Relaxed surfaces of Cu13Ge2 (P-1)

Miller indices refer to the conventional cell with roughly a = 4.5 Å, b = 6.4 Å, c = 6.9 Å, alpha = 70.9°, beta = 83.2°, gamma = 88.1°. A slab's termination, or an adsorbate's site, needn't be the most stable one. Unless it was free, the lattice is the bulk crystal's, which may come from another functional.

A (031) slab with OH added as an adsorbate (Cu104Ge16HO), relaxed in RPBE with the first 60 atoms held:
122
Lattice="9.1086 0 0 -2.296 19.7484 0 0 0 20.8044" pbc="T T F"
Ge 2.349 17.067 5.667
Ge 6.904 17.067 5.667
Ge 0.14 2.504 5.848
Ge 4.694 2.504 5.848
Cu 2.41 9.094 5.929
Cu 6.964 9.094 5.929
Cu 0.144 10.433 5.91
Cu 4.698 10.433 5.91
Cu 2.398 11.81 5.917
Cu 6.952 11.81 5.917
Cu 0.092 15.741 5.934
Cu 4.647 15.741 5.934
Cu 0.113 18.358 5.942
Cu 4.668 18.358 5.942
Cu 2.417 1.2 5.978
Cu 6.972 1.2 5.978
Cu 2.434 3.836 5.972
Cu 6.989 3.836 5.972
Cu 0.156 5.152 5.975
Cu 4.711 5.152 5.975
Cu 2.43 6.476 5.984
Cu 6.984 6.476 5.984
Cu 0.149 7.775 5.972
Cu 4.703 7.775 5.972
Cu 0.137 13.099 5.977
Cu 4.691 13.099 5.977
Cu 2.383 14.422 5.971
Cu 6.937 14.422 5.971
Cu -2.162 19.644 5.97
Cu 2.392 19.644 5.97
Ge 3.147 10.468 7.962
Ge 7.701 10.468 7.962
Cu 0.934 1.178 8.098
Cu 5.488 1.178 8.098
Cu 3.201 2.495 8.095
Cu 7.756 2.495 8.095
Cu 0.924 3.814 8.05
Cu 5.479 3.814 8.05
Cu 3.189 5.182 8.051
Cu 7.743 5.182 8.051
Cu 0.933 6.475 8.062
Cu 5.487 6.475 8.062
Cu 3.195 7.784 8.088
Cu 7.749 7.784 8.088
Cu 0.899 9.112 8.072
Cu 5.453 9.112 8.072
Cu 0.907 11.783 8.092
Cu 5.462 11.783 8.092
Cu -1.367 13.08 8.101
Cu 3.187 13.08 8.101
Cu 0.916 14.374 8.121
Cu 5.47 14.374 8.121
Ge -1.339 15.698 8.142
Ge 3.216 15.698 8.142
Cu 0.96 17.018 8.076
Cu 5.515 17.018 8.076
Cu -1.345 18.325 8.083
Cu 3.209 18.325 8.083
Cu 0.912 19.625 8.105
Cu 5.466 19.625 8.105
Cu 3.956 1.182 10.221
Cu 8.51 1.181 10.222
Cu 1.649 2.488 10.227
Cu 6.203 2.483 10.227
Ge 3.955 3.8 10.167
Ge 8.499 3.796 10.16
Cu 1.705 5.126 10.168
Cu 6.26 5.126 10.172
Cu -0.551 6.437 10.231
Cu 3.996 6.425 10.185
Cu 1.724 7.728 10.234
Cu 6.268 7.724 10.196
Cu 6.28 10.411 10.205
Cu -0.553 11.727 10.248
Cu 3.987 11.737 10.196
Cu 1.686 13.051 10.227
Cu 6.244 13.05 10.23
Cu -0.578 14.345 10.241
Cu 3.982 14.34 10.248
Cu -0.591 17.025 10.212
Cu 3.964 17.024 10.213
Cu 1.679 18.335 10.204
Cu 6.233 18.334 10.204
Cu -0.596 19.635 10.198
Cu 3.958 19.634 10.199
Ge -0.488 9.044 10.345
Cu 1.725 10.395 10.259
Cu 1.688 15.711 10.253
Cu 6.243 15.713 10.252
Ge 4.01 9.044 10.399
Cu 0.24 4.992 12.318
Cu 4.795 5.039 12.329
Cu 2.52 6.317 12.285
Cu 7.019 6.361 12.313
Cu 6.978 9.074 12.302
Cu 2.504 11.82 12.289
Cu 7.01 11.782 12.318
Cu 0.191 13.103 12.315
Cu 4.754 13.069 12.318
Cu 2.464 14.401 12.333
Cu 7.013 14.392 12.327
Cu 0.176 15.698 12.338
Cu 4.737 15.69 12.336
Cu 0.196 18.312 12.327
Cu 4.75 18.31 12.328
Cu -2.076 19.605 12.333
Cu 2.481 19.604 12.335
Cu 2.502 1.138 12.363
Cu 7.055 1.14 12.368
Cu 2.535 3.721 12.377
Cu 7.069 3.735 12.372
Cu 0.181 7.53 12.437
Cu 4.806 7.642 12.381
Cu 4.794 10.47 12.365
Cu 0.163 10.567 12.431
Cu 2.617 9.068 12.452
Ge 2.469 17.009 12.476
Ge 7.022 17.012 12.48
Ge 0.264 2.409 12.659
Ge 4.823 2.409 12.66
O 0.943 9.047 13.624
H 0.989 9.041 14.594

A (031) slab with OH added as an adsorbate (Cu104Ge16HO), relaxed in RPBE with the first 60 atoms held:
122
Lattice="9.1086 0 0 -2.296 19.7484 0 0 0 20.8044" pbc="T T F"
Ge 2.349 17.067 5.667
Ge 6.904 17.067 5.667
Ge 0.14 2.504 5.848
Ge 4.694 2.504 5.848
Cu 2.41 9.094 5.929
Cu 6.964 9.094 5.929
Cu 0.144 10.433 5.91
Cu 4.698 10.433 5.91
Cu 2.398 11.81 5.917
Cu 6.952 11.81 5.917
Cu 0.092 15.741 5.934
Cu 4.647 15.741 5.934
Cu 0.113 18.358 5.942
Cu 4.668 18.358 5.942
Cu 2.417 1.2 5.978
Cu 6.972 1.2 5.978
Cu 2.434 3.836 5.972
Cu 6.989 3.836 5.972
Cu 0.156 5.152 5.975
Cu 4.711 5.152 5.975
Cu 2.43 6.476 5.984
Cu 6.984 6.476 5.984
Cu 0.149 7.775 5.972
Cu 4.703 7.775 5.972
Cu 0.137 13.099 5.977
Cu 4.691 13.099 5.977
Cu 2.383 14.422 5.971
Cu 6.937 14.422 5.971
Cu -2.162 19.644 5.97
Cu 2.392 19.644 5.97
Ge 3.147 10.468 7.962
Ge 7.701 10.468 7.962
Cu 0.934 1.178 8.098
Cu 5.488 1.178 8.098
Cu 3.201 2.495 8.095
Cu 7.756 2.495 8.095
Cu 0.924 3.814 8.05
Cu 5.479 3.814 8.05
Cu 3.189 5.182 8.051
Cu 7.743 5.182 8.051
Cu 0.933 6.475 8.062
Cu 5.487 6.475 8.062
Cu 3.195 7.784 8.088
Cu 7.749 7.784 8.088
Cu 0.899 9.112 8.072
Cu 5.453 9.112 8.072
Cu 0.907 11.783 8.092
Cu 5.462 11.783 8.092
Cu -1.367 13.08 8.101
Cu 3.187 13.08 8.101
Cu 0.916 14.374 8.121
Cu 5.47 14.374 8.121
Ge -1.339 15.698 8.142
Ge 3.216 15.698 8.142
Cu 0.96 17.018 8.076
Cu 5.515 17.018 8.076
Cu -1.345 18.325 8.083
Cu 3.209 18.325 8.083
Cu 0.912 19.625 8.105
Cu 5.466 19.625 8.105
Cu 3.96 1.181 10.222
Cu 8.515 1.18 10.223
Cu 1.653 2.482 10.229
Cu 6.207 2.485 10.23
Ge 3.957 3.802 10.17
Ge 8.504 3.793 10.163
Cu 1.711 5.118 10.171
Cu 6.257 5.125 10.165
Cu -0.556 6.422 10.227
Cu 3.993 6.421 10.184
Cu 1.705 7.718 10.234
Cu 6.294 7.727 10.237
Cu -0.562 11.725 10.239
Cu 3.985 11.736 10.193
Cu 1.69 13.049 10.233
Cu 6.24 13.048 10.223
Cu -0.573 14.338 10.245
Cu 3.982 14.338 10.249
Cu 6.246 15.711 10.25
Cu -0.587 17.02 10.212
Cu 3.966 17.022 10.214
Cu 1.682 18.333 10.205
Cu 6.234 18.333 10.205
Cu -0.593 19.63 10.199
Cu 3.962 19.633 10.199
Ge -0.512 9.037 10.316
Ge 4.049 9.037 10.293
Cu 1.709 10.402 10.257
Cu 6.296 10.39 10.252
Cu 1.693 15.709 10.254
Cu 0.244 5.013 12.32
Cu 4.781 5.047 12.329
Cu 7.01 6.329 12.3
Cu 2.506 6.364 12.309
Cu 2.545 9.066 12.337
Cu 4.743 10.449 12.347
Cu 2.493 11.772 12.315
Cu 6.999 11.812 12.296
Cu 0.198 13.079 12.316
Cu 4.74 13.058 12.313
Cu 2.468 14.384 12.33
Cu 7.016 14.392 12.329
Cu 0.188 15.687 12.338
Cu 4.738 15.686 12.335
Cu 0.2 18.306 12.328
Cu 4.753 18.309 12.329
Cu -2.07 19.603 12.335
Cu 2.486 19.603 12.335
Cu 2.507 1.137 12.364
Cu 7.062 1.141 12.367
Cu 2.532 3.731 12.374
Cu 7.073 3.734 12.376
Cu 0.27 7.578 12.433
Cu 4.761 7.659 12.36
Cu 6.923 9.063 12.412
Cu 0.263 10.514 12.428
Ge 2.474 17.006 12.484
Ge 7.027 17.004 12.475
Ge 0.273 2.412 12.664
Ge 4.826 2.412 12.659
O -0.534 9.05 13.666
H -0.559 9.062 14.636

A (031) slab with OH added as an adsorbate (Cu104Ge16HO), relaxed in RPBE with the first 60 atoms held:
122
Lattice="9.1086 0 0 -2.296 19.7484 0 0 0 20.8044" pbc="T T F"
Ge 2.349 17.067 5.667
Ge 6.904 17.067 5.667
Ge 0.14 2.504 5.848
Ge 4.694 2.504 5.848
Cu 2.41 9.094 5.929
Cu 6.964 9.094 5.929
Cu 0.144 10.433 5.91
Cu 4.698 10.433 5.91
Cu 2.398 11.81 5.917
Cu 6.952 11.81 5.917
Cu 0.092 15.741 5.934
Cu 4.647 15.741 5.934
Cu 0.113 18.358 5.942
Cu 4.668 18.358 5.942
Cu 2.417 1.2 5.978
Cu 6.972 1.2 5.978
Cu 2.434 3.836 5.972
Cu 6.989 3.836 5.972
Cu 0.156 5.152 5.975
Cu 4.711 5.152 5.975
Cu 2.43 6.476 5.984
Cu 6.984 6.476 5.984
Cu 0.149 7.775 5.972
Cu 4.703 7.775 5.972
Cu 0.137 13.099 5.977
Cu 4.691 13.099 5.977
Cu 2.383 14.422 5.971
Cu 6.937 14.422 5.971
Cu -2.162 19.644 5.97
Cu 2.392 19.644 5.97
Ge 3.147 10.468 7.962
Ge 7.701 10.468 7.962
Cu 0.934 1.178 8.098
Cu 5.488 1.178 8.098
Cu 3.201 2.495 8.095
Cu 7.756 2.495 8.095
Cu 0.924 3.814 8.05
Cu 5.479 3.814 8.05
Cu 3.189 5.182 8.051
Cu 7.743 5.182 8.051
Cu 0.933 6.475 8.062
Cu 5.487 6.475 8.062
Cu 3.195 7.784 8.088
Cu 7.749 7.784 8.088
Cu 0.899 9.112 8.072
Cu 5.453 9.112 8.072
Cu 0.907 11.783 8.092
Cu 5.462 11.783 8.092
Cu -1.367 13.08 8.101
Cu 3.187 13.08 8.101
Cu 0.916 14.374 8.121
Cu 5.47 14.374 8.121
Ge -1.339 15.698 8.142
Ge 3.216 15.698 8.142
Cu 0.96 17.018 8.076
Cu 5.515 17.018 8.076
Cu -1.345 18.325 8.083
Cu 3.209 18.325 8.083
Cu 0.912 19.625 8.105
Cu 5.466 19.625 8.105
Cu 3.961 1.176 10.221
Cu 8.516 1.175 10.224
Cu 1.655 2.482 10.217
Cu 6.212 2.479 10.225
Ge 3.966 3.788 10.158
Ge 8.507 3.794 10.15
Cu 1.727 5.142 10.204
Cu 6.263 5.129 10.167
Cu -0.548 6.431 10.221
Cu 3.977 6.427 10.223
Cu 1.724 7.728 10.241
Cu 6.266 7.728 10.186
Cu 6.279 10.394 10.219
Cu -0.575 11.743 10.194
Cu 3.986 11.739 10.2
Cu 1.685 13.041 10.233
Cu 6.241 13.041 10.236
Cu -0.575 14.337 10.248
Cu -0.591 17.017 10.214
Cu 3.967 17.016 10.214
Cu 1.682 18.33 10.204
Cu 6.236 18.329 10.205
Cu -0.593 19.627 10.198
Cu 3.962 19.627 10.199
Cu 1.729 10.387 10.257
Cu 3.981 14.332 10.251
Cu 1.69 15.706 10.252
Cu 6.245 15.704 10.254
Ge -0.511 9.017 10.372
Ge 4 9.051 10.388
Cu 0.205 4.994 12.281
Cu 4.802 5.045 12.314
Cu 7.024 6.375 12.307
Cu 4.84 7.686 12.348
Cu 0.17 10.49 12.333
Cu 2.476 11.786 12.32
Cu 7.02 11.763 12.32
Cu 0.188 13.062 12.317
Cu 4.746 13.056 12.319
Cu 2.461 14.38 12.33
Cu 7.014 14.374 12.33
Cu 0.181 15.681 12.336
Cu 4.739 15.679 12.337
Cu 0.202 18.301 12.326
Cu 4.756 18.302 12.329
Cu -2.069 19.593 12.335
Cu 2.486 19.597 12.334
Cu 2.508 1.13 12.363
Cu 7.06 1.136 12.365
Cu 2.536 3.709 12.353
Cu 7.063 3.734 12.37
Cu 2.514 6.298 12.387
Cu 0.125 7.675 12.446
Cu 7.017 9.098 12.383
Cu 4.785 10.462 12.37
Cu 2.533 9.214 12.505
Ge 2.475 16.997 12.477
Ge 7.026 16.997 12.484
Ge 0.272 2.403 12.647
Ge 4.825 2.407 12.658
O 1.77 7.736 13.7
H 1.758 7.718 14.671
